Relaxed point defects in ZnBeSe2 (Pmn21)

Each is one defect in a periodic cell, named by the atoms that it adds and removes. Nearby atoms may have rearranged, and its site needn't be the most stable one. Unless it was free, the lattice is the bulk crystal's, which may come from another functional.

Zn in place of one Se atom (Be12Se23Zn13, charge +2), loosely relaxed in r2SCAN:
48
Lattice="3.8085 -6.6636 6.2647 3.8085 -6.6636 -6.2647 7.6169 6.6636 0" pbc="T T T"
Se 9.521 -2.968 -4.006
Se 5.716 -2.901 -4.004
Se 7.561 -5.962 -3.865
Zn 3.794 -5.843 -3.823
Zn 5.902 -7.455 -3.081
Be 7.596 -3.873 -3.1
Be 11.415 -3.906 -3.125
Zn 9.323 -0.792 -3.063
Zn 5.742 -0.563 -3.116
Be 3.813 -3.389 -3.027
Se 7.612 -10.412 -0.856
Se 7.618 -3.754 -0.856
Se 11.422 -3.757 -0.867
Se 3.808 -3.745 -0.868
Se 7.608 2.9 -0.868
Se 5.709 -7.353 -0.718
Se 9.503 -7.359 -0.717
Se 1.949 -0.716 -0.687
Se 5.737 -0.69 -0.706
Se 9.552 -0.689 -0.709
Be 5.691 -9.479 -0.032
Be 9.531 -9.461 -0.033
Zn 3.826 -6.042 0.002
Zn 7.627 -6.032 -0.002
Zn 11.392 -6.036 -0.038
Be 1.866 -2.833 -0.018
Be 5.738 -2.794 -0.001
Be 9.53 -2.817 -0.006
Zn 3.851 0.642 -0.028
Zn 7.636 0.623 -0.001
Be 5.707 3.826 -0.02
Se 5.714 -9.578 2.255
Se 1.879 -2.966 2.252
Se 5.694 -2.915 2.263
Se 9.526 -2.915 2.269
Se 3.805 -5.999 2.425
Se 7.633 -5.967 2.417
Se 11.486 -5.953 2.39
Se 7.601 0.664 2.419
Zn 5.741 -7.25 3.134
Be 3.817 -3.886 3.098
Be 7.611 -3.851 3.113
Be 11.413 -3.85 3.145
Zn 5.69 -0.634 3.124
Zn 9.496 -0.642 3.13
Se 7.611 -3.751 5.389
Se 9.492 -0.716 5.584
Zn 3.815 -6.087 5.871

Zn in place of one Se atom (Be12Se23Zn13, charge +4), loosely relaxed in r2SCAN:
48
Lattice="3.8085 -6.6636 6.2647 3.8085 -6.6636 -6.2647 7.6169 6.6636 0" pbc="T T T"
Se 9.49 -2.949 -3.956
Se 3.827 -6.055 -3.895
Se 5.72 -2.907 -3.92
Be 3.807 -3.958 -3.798
Se 7.616 -6.009 -3.745
Zn 5.941 -0.5 -3.252
Zn 9.53 -0.681 -3.158
Zn 5.722 -7.295 -3.109
Be 7.665 -3.919 -3.06
Be 11.381 -3.894 -3.09
Zn 3.838 -1.586 -2.281
Se 7.64 -10.443 -0.893
Se 7.678 -3.862 -0.799
Se 11.452 -3.772 -0.838
Se 7.521 2.853 -0.84
Se 5.775 -7.374 -0.698
Se 1.997 -0.824 -0.722
Se 5.661 -0.812 -0.714
Se 9.432 -0.779 -0.741
Se 9.572 -7.387 -0.637
Zn 7.565 -12.721 -0.077
Be 5.736 -9.491 -0.09
Be 9.523 -9.485 -0.041
Zn 11.493 -6.054 -0.039
Be 9.56 -2.888 0.028
Zn 7.68 -6.126 0.068
Zn 7.701 0.641 0.087
Be 5.637 3.813 0.056
Zn 3.767 -6.584 0.16
Zn 3.833 0.643 0.161
Be 8.973 4.017 0.245
Be 6.249 -2.652 0.262
Se 5.722 -9.528 2.309
Se 1.84 -2.91 2.322
Se 5.766 -2.933 2.343
Se 9.528 -2.947 2.299
Se 3.641 -5.92 2.406
Se 11.564 -5.896 2.391
Se 7.618 -6.024 2.512
Se 7.562 0.666 2.453
Zn 5.5 -7.142 3.047
Be 3.801 -3.815 3.083
Be 7.65 -3.873 3.228
Be 11.395 -3.847 3.17
Zn 9.401 -0.69 3.171
Zn 5.705 -0.644 3.225
Se 7.595 -3.813 5.468
Se 9.544 -0.767 5.566

Zn in place of one Se atom (Be12Se23Zn13, charge -2), loosely relaxed in r2SCAN:
48
Lattice="3.8085 -6.6636 6.2647 3.8085 -6.6636 -6.2647 7.6169 6.6636 0" pbc="T T T"
Zn 4.08 -6.158 -5.966
Se 9.452 -3.056 -3.969
Se 5.692 -2.809 -3.956
Se 7.312 -6.072 -3.792
Zn 3.482 -5.525 -3.766
Se 7.938 0.665 -3.772
Zn 4.879 -7.4 -3.687
Zn 5.903 -0.519 -3.157
Be 11.385 -3.954 -3.135
Be 7.519 -3.943 -3.142
Be 3.72 -3.563 -3.047
Zn 10.1 -0.867 -2.89
Se 7.632 -10.42 -0.864
Se 5.722 -7.344 -0.825
Se 7.604 -3.77 -0.833
Se 11.437 -3.786 -0.838
Se 3.854 -3.715 -0.787
Se 2.008 -0.762 -0.831
Se 7.644 2.873 -0.842
Se 9.574 -7.322 -0.658
Se 5.737 -0.653 -0.696
Se 9.513 -0.752 -0.519
Be 5.748 -9.399 -0.038
Be 9.479 -9.442 0.011
Zn 3.868 -6.065 -0.026
Zn 7.582 -6.083 0
Be 1.947 -2.833 -0.004
Be 5.725 -2.761 0.043
Be 5.718 3.846 0.025
Zn 11.547 -6.073 0.074
Be 9.523 -2.861 0.066
Zn 3.789 0.605 0.071
Zn 7.634 0.612 0.076
Se 1.863 -3.015 2.243
Se 5.666 -9.403 2.251
Se 9.557 -2.956 2.338
Se 5.722 -2.885 2.32
Se 3.769 -5.906 2.425
Se 7.697 -5.941 2.433
Se 7.544 0.594 2.499
Zn 5.701 -7.16 3.055
Be 11.509 -3.883 3.133
Be 7.634 -3.854 3.167
Be 3.798 -3.816 3.165
Zn 5.513 -0.584 3.177
Zn 9.53 -0.647 3.19
Se 7.61 -3.758 5.443
Se 9.642 -0.715 5.602

Zn in place of one Se atom (Be12Se23Zn13, charge -4), loosely relaxed in r2SCAN:
48
Lattice="3.8085 -6.6636 6.2647 3.8085 -6.6636 -6.2647 7.6169 6.6636 0" pbc="T T T"
Zn 4.016 -6.125 -5.977
Zn 3.276 -5.547 -3.904
Se 9.477 -3.066 -3.939
Se 5.725 -2.853 -3.907
Zn 4.997 -7.153 -3.75
Se 7.493 -6.074 -3.732
Se 7.589 0.644 -3.71
Be 7.582 -3.962 -3.099
Be 11.444 -3.915 -3.1
Zn 9.797 -0.748 -3.104
Zn 5.662 -0.568 -3.062
Be 3.835 -3.72 -2.932
Zn 4.068 -6.033 -1.719
Se 7.668 -10.433 -0.836
Se 7.629 -3.782 -0.787
Se 11.47 -3.814 -0.79
Se 1.973 -0.731 -0.803
Se 7.655 2.868 -0.788
Se 3.874 -3.657 -0.681
Se 5.765 -7.398 -0.56
Se 9.58 -7.33 -0.599
Se 9.604 -0.758 -0.567
Se 5.766 -0.658 -0.61
Be 5.78 -9.454 0.07
Be 9.494 -9.456 0.058
Zn 7.581 -6.085 0.083
Be 1.955 -2.792 0.067
Be 5.74 -2.763 0.104
Be 9.547 -2.82 0.062
Zn 3.798 0.564 0.129
Zn 7.746 0.561 0.067
Be 5.728 3.823 0.058
Zn 11.559 -6.093 0.151
Se 3.714 -5.847 2.316
Se 1.872 -2.921 2.319
Se 5.691 -9.506 2.372
Se 5.746 -2.869 2.377
Se 9.541 -2.939 2.362
Se 7.556 -5.942 2.514
Se 7.627 0.636 2.508
Zn 5.496 -7.189 3.024
Be 3.784 -3.861 3.191
Be 7.632 -3.855 3.21
Be 11.459 -3.908 3.185
Zn 5.655 -0.56 3.223
Zn 9.626 -0.596 3.182
Se 7.622 -3.789 5.496
Se 9.609 -0.756 5.593

Zn in place of one Se atom (Be12Se23Zn13, charge +3, atomic moments summing to 0.5 μB), relaxed in r2SCAN:
48
Lattice="3.8085 -6.6636 6.2647 3.8085 -6.6636 -6.2647 7.6169 6.6636 0" pbc="T T T"
Se 5.746 -2.899 -4.005
Se 9.506 -2.925 -3.987
Se 3.816 -5.987 -3.843
Se 7.618 -5.991 -3.796
Be 3.812 -3.866 -3.536
Zn 5.767 -0.579 -3.236
Zn 9.512 -0.639 -3.196
Zn 5.714 -7.277 -3.133
Be 7.636 -3.879 -3.137
Be 11.385 -3.88 -3.115
Zn 3.822 -2.334 -1.553
Se 7.647 -10.426 -0.911
Se 7.681 -3.829 -0.854
Se 11.448 -3.767 -0.864
Se 7.53 2.872 -0.876
Se 9.452 -0.74 -0.764
Se 5.78 -7.372 -0.728
Se 9.549 -7.37 -0.679
Se 1.958 -0.773 -0.724
Se 5.679 -0.784 -0.736
Be 5.733 -9.489 -0.09
Be 9.541 -9.473 -0.058
Zn 7.528 -12.659 -0.005
Zn 11.44 -6.042 -0.004
Be 9.56 -2.851 -0.002
Be 5.645 3.845 0.023
Zn 7.664 -6.09 0.062
Zn 3.832 0.656 0.097
Zn 7.701 0.664 0.074
Zn 3.795 -6.569 0.172
Be 6.266 -2.629 0.238
Be 8.966 4.047 0.228
Se 5.693 -9.542 2.24
Se 1.858 -2.908 2.3
Se 5.758 -2.908 2.313
Se 9.53 -2.92 2.267
Se 3.746 -5.96 2.434
Se 11.456 -5.948 2.417
Se 7.589 0.678 2.442
Se 7.615 -5.983 2.47
Zn 5.661 -7.233 3.06
Be 11.412 -3.856 3.098
Be 3.815 -3.844 3.074
Be 7.654 -3.877 3.159
Zn 9.461 -0.658 3.155
Zn 5.7 -0.618 3.193
Se 7.609 -3.789 5.417
Se 9.53 -0.721 5.566

Zn in place of one Se atom (Be12Se23Zn13, charge -1, atomic moments summing to 0.5 μB), relaxed in r2SCAN:
48
Lattice="3.8085 -6.6636 6.2647 3.8085 -6.6636 -6.2647 7.6169 6.6636 0" pbc="T T T"
Se 9.478 -3.086 -3.986
Se 5.735 -2.781 -3.971
Zn 3.697 -5.607 -3.909
Se 7.276 -6.068 -3.771
Se 7.979 0.647 -3.775
Zn 5.067 -7.477 -3.076
Be 11.409 -3.992 -3.145
Be 7.528 -3.937 -3.134
Be 3.81 -3.579 -3.099
Zn 5.924 -0.497 -3.118
Zn 10.136 -0.905 -3.035
Se 7.619 -10.333 -0.912
Se 11.444 -3.781 -0.844
Se 3.81 -3.708 -0.826
Se 7.605 -3.749 -0.844
Se 7.628 2.87 -0.849
Se 5.712 -7.332 -0.677
Se 9.565 -7.305 -0.676
Se 1.879 -0.69 -0.698
Se 5.701 -0.659 -0.68
Se 9.531 -0.73 -0.636
Zn 7.61 -12.634 0.029
Be 5.727 -9.425 0.003
Be 9.503 -9.417 0.002
Zn 3.813 -6.03 0.018
Zn 7.626 -6.037 0.013
Be 1.892 -2.801 0.009
Be 5.706 -2.774 0.024
Be 9.535 -2.832 0.032
Zn 7.633 0.595 0.032
Be 5.712 3.809 0.011
Zn 11.524 -6.059 0.073
Zn 3.761 0.608 0.082
Se 5.706 -9.447 2.285
Se 1.863 -3.008 2.262
Se 9.568 -2.973 2.304
Se 5.708 -2.887 2.297
Se 7.697 -5.96 2.447
Se 3.786 -5.943 2.45
Se 7.553 0.568 2.46
Be 7.629 -3.861 3.146
Be 11.522 -3.899 3.137
Be 3.788 -3.827 3.117
Zn 5.722 -7.192 3.155
Zn 9.525 -0.675 3.154
Zn 5.511 -0.584 3.16
Se 7.595 -3.764 5.429
Se 9.56 -0.75 5.563

Zn in place of one Se atom (Be12Se23Zn13, charge -3, atomic moments summing to 0.6 μB), loosely relaxed in r2SCAN:
48
Lattice="3.8085 -6.6636 6.2647 3.8085 -6.6636 -6.2647 7.6169 6.6636 0" pbc="T T T"
Zn 3.951 -6.113 -5.982
Se 9.468 -3.091 -3.958
Se 5.72 -2.829 -3.914
Zn 3.433 -5.561 -3.83
Se 7.401 -6.08 -3.748
Se 7.777 0.65 -3.744
Zn 4.955 -7.328 -3.597
Be 7.546 -3.96 -3.1
Be 11.42 -3.957 -3.109
Zn 9.889 -0.838 -3.057
Zn 5.791 -0.535 -3.074
Be 3.796 -3.643 -2.948
Zn 3.912 -6.008 -1.512
Se 7.643 -10.425 -0.844
Se 7.617 -3.769 -0.79
Se 11.46 -3.801 -0.806
Se 1.936 -0.71 -0.758
Se 7.655 2.873 -0.809
Se 5.77 -7.37 -0.677
Se 3.862 -3.615 -0.698
Se 9.567 -7.323 -0.607
Se 9.57 -0.757 -0.556
Se 5.763 -0.633 -0.62
Be 9.48 -9.451 0.047
Be 5.758 -9.421 0.033
Be 5.72 3.822 0.035
Zn 7.58 -6.071 0.083
Zn 11.551 -6.087 0.096
Be 1.929 -2.79 0.059
Be 9.55 -2.839 0.066
Be 5.744 -2.741 0.102
Zn 3.786 0.587 0.115
Zn 7.725 0.591 0.086
Se 5.697 -9.46 2.338
Se 3.754 -5.882 2.31
Se 1.862 -2.987 2.302
Se 5.746 -2.883 2.366
Se 9.558 -2.945 2.352
Se 7.626 -5.952 2.51
Se 7.593 0.597 2.517
Zn 5.563 -7.162 3.079
Be 3.801 -3.89 3.184
Be 7.644 -3.855 3.201
Be 11.493 -3.889 3.166
Zn 5.59 -0.582 3.216
Zn 9.63 -0.596 3.174
Se 7.609 -3.776 5.482
Se 9.611 -0.75 5.589

Be in place of one Se atom (Be13Se23Zn12, charge +2), relaxed in r2SCAN:
48
Lattice="3.8085 -6.6636 6.2647 3.8085 -6.6636 -6.2647 7.6169 6.6636 0" pbc="T T T"
Se 5.727 -2.861 -4.042
Se 9.536 -2.924 -4.022
Se 7.37 -5.982 -3.844
Se 7.858 0.665 -3.839
Zn 5.165 -7.188 -3.457
Zn 10.023 -0.568 -3.423
Be 7.597 -3.857 -3.167
Be 11.411 -3.911 -3.2
Zn 5.852 -0.545 -3.163
Be 3.821 -3.383 -3.133
Be 3.798 -6.182 -1.823
Se 3.805 -3.944 -0.999
Se 7.61 -10.362 -0.861
Se 11.439 -3.765 -0.911
Se 7.656 -3.708 -0.905
Se 7.588 2.891 -0.917
Se 5.664 -7.273 -0.811
Se 9.498 -7.324 -0.759
Se 9.593 -0.625 -0.794
Se 1.989 -0.76 -0.67
Se 5.722 -0.71 -0.741
Be 5.669 -9.451 -0.085
Be 9.536 -9.421 -0.052
Be 9.581 -2.806 -0.069
Zn 7.641 -5.969 -0.037
Zn 11.385 -6.022 0.022
Be 1.828 -2.901 -0.035
Be 5.777 -2.82 -0.045
Zn 7.613 0.637 -0.021
Zn 3.866 0.663 0.017
Be 5.706 3.818 -0.018
Zn 3.824 -6.392 0.479
Se 5.715 -9.518 2.208
Se 1.854 -2.899 2.229
Se 5.691 -2.903 2.218
Se 9.548 -2.915 2.218
Se 7.682 -5.958 2.39
Se 7.547 0.64 2.398
Se 3.775 -5.963 2.704
Be 11.449 -3.88 3.082
Be 7.617 -3.845 3.085
Be 3.792 -3.745 3.106
Zn 5.545 -0.598 3.07
Zn 5.823 -7.249 3.173
Zn 9.385 -0.69 3.184
Se 7.605 -3.742 5.368
Se 9.487 -0.709 5.615
Zn 3.841 -6.077 5.778

Be in place of one Se atom (Be13Se23Zn12, charge +4), loosely relaxed in r2SCAN:
48
Lattice="3.8085 -6.6636 6.2647 3.8085 -6.6636 -6.2647 7.6169 6.6636 0" pbc="T T T"
Se 5.743 -3.019 -3.997
Se 9.496 -2.985 -3.968
Se 3.813 -6.078 -3.871
Se 7.629 -6.076 -3.671
Be 3.803 -3.96 -3.74
Zn 5.902 -0.723 -3.346
Zn 9.502 -0.708 -3.172
Zn 5.69 -7.353 -3.107
Be 7.646 -3.945 -3.093
Be 11.38 -3.935 -3.116
Be 3.834 -0.509 -1.83
Se 7.642 -10.452 -0.903
Se 11.422 -3.805 -0.875
Se 7.566 2.866 -0.87
Se 7.641 -3.884 -0.804
Se 9.408 -0.807 -0.752
Se 5.734 -7.429 -0.698
Se 1.996 -0.782 -0.738
Se 5.675 -0.791 -0.749
Se 9.585 -7.416 -0.636
Be 5.702 -9.554 -0.076
Zn 7.551 -12.696 -0.049
Be 9.541 -9.526 -0.025
Zn 7.65 -6.186 -0.034
Zn 11.499 -6.064 -0.022
Be 9.538 -2.914 0.014
Be 5.679 3.816 0.049
Zn 7.703 0.659 0.066
Be 6.168 -2.698 0.23
Zn 11.353 0.04 0.173
Be 9.065 3.981 0.21
Zn 3.866 0.739 0.29
Se 5.688 -9.641 2.231
Se 1.863 -2.959 2.296
Se 5.761 -2.977 2.32
Se 9.523 -2.982 2.282
Se 3.706 -5.982 2.424
Se 11.486 -5.981 2.403
Se 7.581 0.625 2.436
Se 7.609 -6.094 2.544
Zn 5.508 -7.371 2.979
Be 3.81 -3.868 3.093
Be 11.401 -3.905 3.117
Be 7.661 -3.897 3.189
Zn 5.751 -0.703 3.227
Zn 9.441 -0.712 3.157
Se 7.63 -3.807 5.434
Se 9.554 -0.77 5.558

Be in place of one Se atom (Be13Se23Zn12, charge -2), relaxed in r2SCAN:
48
Lattice="3.8085 -6.6636 6.2647 3.8085 -6.6636 -6.2647 7.6169 6.6636 0" pbc="T T T"
Zn 4.122 -6.088 -5.926
Se 9.473 -2.976 -3.98
Se 5.685 -2.845 -3.993
Be 3.555 -5.666 -3.877
Se 7.329 -6.048 -3.826
Se 7.896 0.654 -3.814
Zn 4.882 -7.374 -3.621
Be 7.545 -3.917 -3.185
Be 11.376 -3.934 -3.171
Be 3.706 -3.778 -3.159
Zn 5.873 -0.559 -3.178
Zn 10.031 -0.667 -2.929
Se 7.633 -10.416 -0.894
Se 5.703 -7.354 -0.864
Se 7.607 -3.772 -0.868
Se 11.436 -3.784 -0.872
Se 3.834 -3.741 -0.856
Se 7.644 2.88 -0.875
Se 1.996 -0.744 -0.827
Se 9.574 -7.325 -0.695
Se 5.739 -0.669 -0.723
Se 9.523 -0.743 -0.558
Be 5.742 -9.413 -0.059
Be 9.486 -9.446 -0.016
Zn 3.868 -6.054 -0.034
Zn 7.579 -6.088 -0.046
Zn 11.55 -6.077 0.016
Be 9.525 -2.857 0.024
Be 1.947 -2.829 -0.036
Be 5.706 -2.786 -0.013
Zn 3.813 0.609 0.036
Zn 7.633 0.613 0.027
Be 5.728 3.867 0.008
Se 5.678 -9.447 2.227
Se 1.862 -2.989 2.225
Se 9.551 -2.951 2.302
Se 5.718 -2.877 2.276
Se 7.686 -5.951 2.397
Se 3.768 -5.918 2.408
Se 7.549 0.609 2.457
Zn 5.7 -7.194 3.049
Be 7.629 -3.857 3.131
Be 11.502 -3.888 3.097
Be 3.803 -3.816 3.135
Zn 5.516 -0.571 3.138
Zn 9.522 -0.644 3.184
Se 7.62 -3.751 5.41
Se 9.672 -0.691 5.595

Be in place of one Se atom (Be13Se23Zn12, charge -4), loosely relaxed in r2SCAN:
48
Lattice="3.8085 -6.6636 6.2647 3.8085 -6.6636 -6.2647 7.6169 6.6636 0" pbc="T T T"
Zn 3.842 -6.102 -5.55
Se 9.495 -3.002 -4.022
Se 5.719 -2.841 -3.991
Se 7.553 -6.034 -3.795
Be 3.718 -5.712 -3.505
Zn 5.177 -7.189 -3.377
Zn 9.976 -0.606 -3.389
Be 7.595 -3.914 -3.185
Be 11.434 -3.88 -3.172
Zn 5.723 -0.558 -3.163
Be 3.819 -3.797 -3.092
Se 7.636 -10.442 -0.892
Se 7.605 -3.775 -0.856
Se 11.446 -3.777 -0.866
Se 7.64 2.878 -0.866
Se 3.829 -3.628 -0.789
Se 5.777 -7.402 -0.723
Se 9.571 -7.329 -0.677
Se 9.48 -0.77 -0.707
Se 1.834 -0.667 -0.743
Se 5.706 -0.649 -0.695
Zn 3.822 -6.043 -0.377
Be 5.79 -9.456 0.013
Be 9.471 -9.464 -0.022
Zn 7.597 -6.081 0.015
Be 9.519 -2.818 0.014
Be 1.933 -2.736 0.019
Be 5.71 -2.747 0.03
Zn 7.667 0.584 0.019
Be 5.708 3.841 -0.028
Zn 11.538 -6.066 0.054
Zn 3.73 0.566 0.062
Se 5.712 -9.529 2.291
Se 3.776 -5.92 2.269
Se 1.901 -2.933 2.27
Se 5.735 -2.875 2.296
Se 9.539 -2.94 2.29
Se 7.569 -5.956 2.443
Se 7.637 0.659 2.445
Se 11.45 -5.997 2.456
Zn 5.591 -7.26 3.108
Be 3.782 -3.855 3.132
Be 7.624 -3.862 3.138
Be 11.476 -3.911 3.104
Zn 9.584 -0.622 3.14
Zn 5.674 -0.564 3.152
Se 7.606 -3.788 5.413
Se 9.597 -0.728 5.537

Be in place of one Se atom (Be13Se23Zn12, charge +1, atomic moments summing to 0.5 μB), loosely relaxed in r2SCAN:
48
Lattice="3.8085 -6.6636 6.2647 3.8085 -6.6636 -6.2647 7.6169 6.6636 0" pbc="T T T"
Se 9.508 -2.977 -4.03
Se 5.681 -2.916 -3.988
Se 7.355 -6.021 -3.834
Se 7.856 0.634 -3.844
Zn 5.101 -7.226 -3.562
Zn 10.09 -0.583 -3.571
Be 7.566 -3.883 -3.173
Be 11.403 -3.927 -3.2
Zn 5.83 -0.59 -3.177
Be 3.809 -3.81 -3.07
Be 3.786 -5.982 -2.03
Se 5.627 -7.222 -0.861
Se 11.434 -3.755 -0.908
Se 7.654 -3.69 -0.893
Se 9.647 -0.554 -0.872
Se 7.609 2.914 -0.916
Se 7.593 -10.382 -0.828
Se 3.821 -3.765 -0.795
Se 9.485 -7.341 -0.724
Se 1.965 -0.719 -0.663
Se 5.742 -0.675 -0.737
Zn 7.621 -12.752 -0.326
Be 5.655 -9.412 -0.059
Be 9.59 -2.748 -0.091
Zn 7.66 0.643 -0.054
Be 9.521 -9.449 0
Zn 7.605 -5.979 -0.042
Zn 11.373 -6.02 0.026
Be 1.844 -2.851 0.022
Be 5.781 -2.765 0.01
Zn 3.875 0.66 0.034
Be 5.705 3.806 -0.016
Zn 3.838 -6.07 0.332
Se 5.746 -9.568 2.243
Se 9.557 -2.91 2.209
Se 1.872 -2.957 2.263
Se 5.706 -2.903 2.272
Se 7.661 -5.977 2.4
Se 7.556 0.618 2.389
Se 3.807 -5.991 2.632
Be 7.63 -3.856 3.091
Be 11.473 -3.89 3.064
Be 3.803 -3.812 3.136
Zn 9.444 -0.672 3.145
Zn 5.547 -0.6 3.102
Zn 5.8 -7.309 3.159
Se 7.603 -3.748 5.373
Se 9.479 -0.714 5.593

Be in place of one Se atom (Be13Se23Zn12, charge +3, atomic moments summing to 0.4 μB), loosely relaxed in r2SCAN:
48
Lattice="3.8085 -6.6636 6.2647 3.8085 -6.6636 -6.2647 7.6169 6.6636 0" pbc="T T T"
Se 5.809 -2.978 -4.057
Se 9.519 -2.94 -3.98
Se 7.644 -6.058 -3.789
Se 3.811 -5.851 -3.75
Be 3.805 -3.622 -3.348
Zn 5.932 -0.716 -3.288
Zn 9.577 -0.643 -3.173
Zn 5.67 -7.246 -3.146
Be 7.665 -3.943 -3.132
Be 11.381 -3.91 -3.129
Be 3.807 -1.37 -1.913
Se 7.64 -10.437 -0.908
Se 11.429 -3.809 -0.885
Se 7.559 2.844 -0.883
Se 7.665 -3.93 -0.823
Se 5.672 -0.854 -0.751
Se 5.75 -7.399 -0.73
Se 9.571 -7.411 -0.682
Se 1.953 -0.787 -0.746
Se 9.411 -0.81 -0.749
Be 5.7 -9.521 -0.099
Be 9.564 -9.517 -0.059
Zn 11.474 -6.081 -0.033
Be 9.536 -2.925 0.001
Be 5.682 3.818 0.03
Zn 7.534 -12.628 0.083
Zn 7.658 -6.205 0.11
Zn 3.839 0.643 0.121
Zn 7.673 0.632 0.059
Be 6.213 -2.725 0.217
Zn 11.372 0.046 0.166
Be 9.027 4.006 0.2
Se 5.632 -9.573 2.183
Se 5.773 -2.999 2.313
Se 9.5 -2.983 2.277
Se 1.845 -2.897 2.299
Se 11.5 -5.97 2.397
Se 3.676 -5.947 2.412
Se 7.583 0.64 2.43
Se 7.616 -6.181 2.593
Zn 5.477 -7.321 3.014
Be 11.4 -3.884 3.092
Be 3.795 -3.841 3.092
Be 7.662 -3.973 3.192
Zn 5.729 -0.692 3.178
Zn 9.439 -0.705 3.171
Se 7.642 -3.824 5.42
Se 9.583 -0.745 5.581

Be in place of one Se atom (Be13Se23Zn12, charge -1, atomic moments summing to 0.5 μB), relaxed in r2SCAN:
48
Lattice="3.8085 -6.6636 6.2647 3.8085 -6.6636 -6.2647 7.6169 6.6636 0" pbc="T T T"
Se 9.486 -3.083 -4.014
Se 5.726 -2.857 -4.029
Be 3.296 -5.762 -3.865
Se 7.314 -6.074 -3.826
Se 8.047 0.654 -3.827
Zn 4.974 -7.281 -3.26
Be 7.545 -3.959 -3.174
Be 11.429 -3.974 -3.183
Be 3.785 -3.745 -3.227
Zn 5.934 -0.562 -3.167
Zn 10.066 -0.957 -2.969
Se 7.625 -10.333 -0.923
Se 7.617 -3.77 -0.881
Se 11.45 -3.785 -0.882
Se 3.807 -3.731 -0.892
Se 7.646 2.879 -0.887
Se 5.694 -7.309 -0.795
Se 9.571 -7.302 -0.71
Se 1.863 -0.655 -0.713
Se 5.721 -0.66 -0.728
Se 9.525 -0.751 -0.603
Be 5.724 -9.396 -0.063
Be 9.52 -9.422 -0.057
Zn 7.607 -6.058 -0.022
Zn 11.552 -6.077 -0.002
Zn 3.82 -6.03 -0.002
Be 9.542 -2.859 0.019
Be 1.905 -2.78 -0.026
Be 5.711 -2.789 -0.042
Zn 3.776 0.607 0.017
Zn 7.634 0.612 0.012
Be 5.729 3.842 -0.03
Zn 7.708 -12.538 0.298
Se 5.717 -9.436 2.231
Se 1.852 -2.922 2.241
Se 5.717 -2.897 2.239
Se 9.582 -2.973 2.287
Se 7.72 -5.976 2.416
Se 3.784 -5.922 2.422
Se 7.573 0.578 2.438
Zn 5.72 -7.177 3.145
Be 7.644 -3.867 3.109
Be 11.54 -3.883 3.101
Be 3.785 -3.801 3.102
Zn 5.531 -0.601 3.111
Zn 9.537 -0.669 3.163
Se 7.623 -3.76 5.386
Se 9.644 -0.713 5.571

Be in place of one Se atom (Be13Se23Zn12, charge -3, atomic moments summing to 0.6 μB), loosely relaxed in r2SCAN:
48
Lattice="3.8085 -6.6636 6.2647 3.8085 -6.6636 -6.2647 7.6169 6.6636 0" pbc="T T T"
Zn 4.033 -6.113 -5.849
Se 9.484 -2.989 -4.002
Se 5.7 -2.846 -3.994
Se 7.434 -6.044 -3.815
Be 3.589 -5.663 -3.828
Se 7.777 0.651 -3.799
Zn 4.982 -7.243 -3.522
Be 7.572 -3.916 -3.194
Be 11.408 -3.901 -3.179
Zn 5.8 -0.554 -3.202
Be 3.777 -3.812 -3.12
Zn 10.029 -0.641 -3.092
Se 7.636 -10.408 -0.908
Se 7.611 -3.772 -0.868
Se 11.442 -3.791 -0.871
Se 7.641 2.877 -0.876
Se 5.725 -7.36 -0.8
Se 3.841 -3.731 -0.825
Se 1.949 -0.733 -0.821
Se 9.576 -7.325 -0.696
Se 5.723 -0.667 -0.73
Se 9.513 -0.749 -0.635
Zn 3.846 -6.067 -0.059
Be 9.482 -9.45 -0.02
Be 5.761 -9.426 -0.037
Zn 7.589 -6.087 -0.023
Be 1.948 -2.804 -0.022
Be 5.709 -2.774 -0.003
Be 9.528 -2.841 0.006
Zn 3.778 0.584 0.047
Zn 7.643 0.601 0.012
Be 5.716 3.855 -0.011
Zn 11.548 -6.078 0.052
Se 5.705 -9.498 2.246
Se 1.875 -2.942 2.233
Se 9.545 -2.958 2.283
Se 5.726 -2.882 2.277
Se 7.62 -5.956 2.409
Se 3.76 -5.913 2.394
Se 7.587 0.637 2.443
Zn 5.649 -7.241 3.048
Be 7.623 -3.865 3.128
Be 11.493 -3.904 3.092
Be 3.782 -3.804 3.129
Zn 5.592 -0.57 3.133
Zn 9.528 -0.656 3.154
Se 7.612 -3.774 5.408
Se 9.628 -0.717 5.551
